Relaxed crystal structures

SrF2 (P63/mmc), relaxed in r2SCAN+rVV10:
{"group": "P6_3/mmc", "cell": {"a": 4.115, "c": 5.608}, "sites": [["Sr", "2c", "1/3", "2/3", 0.25], ["F", "2a", 0, 0, 0], ["F", "2d", "1/3", "2/3", 0.75]]}

KrF2 (I4/mmm), relaxed in r2SCAN+rVV10:
{"group": "I4/mmm", "cell": {"a": 4.038, "c": 6.465}, "sites": [["Kr", "2a", 0, 0, 0], ["F", "4e", 0, 0, 0.2942]]}

KrF2 (I4/mmm), relaxed in PBE0:
{"group": "I4/mmm", "cell": {"a": 4.451, "c": 6.662}, "sites": [["Kr", "2a", 0, 0, 0], ["F", "4e", 0, 0, 0.2806]]}

ClF (I4mm), relaxed in r2SCAN+rVV10:
{"group": "I4mm", "cell": {"a": 4.622, "c": 4.317}, "sites": [["Cl", "2a", 0, 0, 0], ["F", "2a", 0, 0, 0.3792]]}

OF2 (Imm2), relaxed in r2SCAN+rVV10:
{"group": "Imm2", "cell": {"a": 3.082, "b": 5.155, "c": 5.259}, "sites": [["O", "2a", 0, 0, 0], ["F", "4d", 0, 0.214, 0.1648]]}

NO2F (Cmcm), relaxed in r2SCAN+rVV10:
{"group": "Cmcm", "cell": {"a": 8.191, "b": 4.787, "c": 5.304}, "sites": [["N", "4c", 0, 0.7837, 0.25], ["F", "4c", 0, 0.1102, 0.25], ["O", "8g", 0.1335, 0.6994, 0.25]]}

NO2F (Aea2), relaxed in r2SCAN+rVV10:
{"group": "Aea2", "cell": {"a": 5.529, "b": 5.473, "c": 8.016}, "sites": [["N", "4a", 0, 0, 0], ["F", "4a", 0, 0, 0.1862], ["O", "8b", 0.1384, 0.1415, 0.9457]]}

NO2F (C2/c), relaxed in r2SCAN+rVV10:
{"group": "C2/c", "cell": {"a": 8.267, "b": 4.75, "c": 5.688, "beta": 114.79}, "sites": [["N", "4e", 0, 0.2301, 0.25], ["F", "4e", 0, 0.549, 0.25], ["O", "8f", 0.13, 0.1406, 0.2431]]}

ClO3F (R3m), relaxed in r2SCAN+rVV10:
{"group": "R3m", "cell": {"a": 7.63, "c": 4.676}, "sites": [["Cl", "3a", 0, 0, 0], ["F", "3a", 0, 0, 0.3521], ["O", "9b", 0.1041, 0.8959, 0.938]]}

NO2F (Fmm2), relaxed in r2SCAN+rVV10:
{"group": "Fmm2", "cell": {"a": 5.334, "b": 8.201, "c": 4.776}, "sites": [["N", "4a", 0, 0, 0], ["F", "4a", 0, 0, 0.3271], ["O", "8c", 0, 0.1334, 0.9157]]}

NO2F (Fdd2), relaxed in r2SCAN+rVV10:
{"group": "Fdd2", "cell": {"a": 9.649, "b": 4.774, "c": 9.288}, "sites": [["N", "8a", 0, 0, 0], ["F", "8a", 0, 0, 0.1673], ["O", "16b", 0.0492, 0.2062, 0.9562]]}
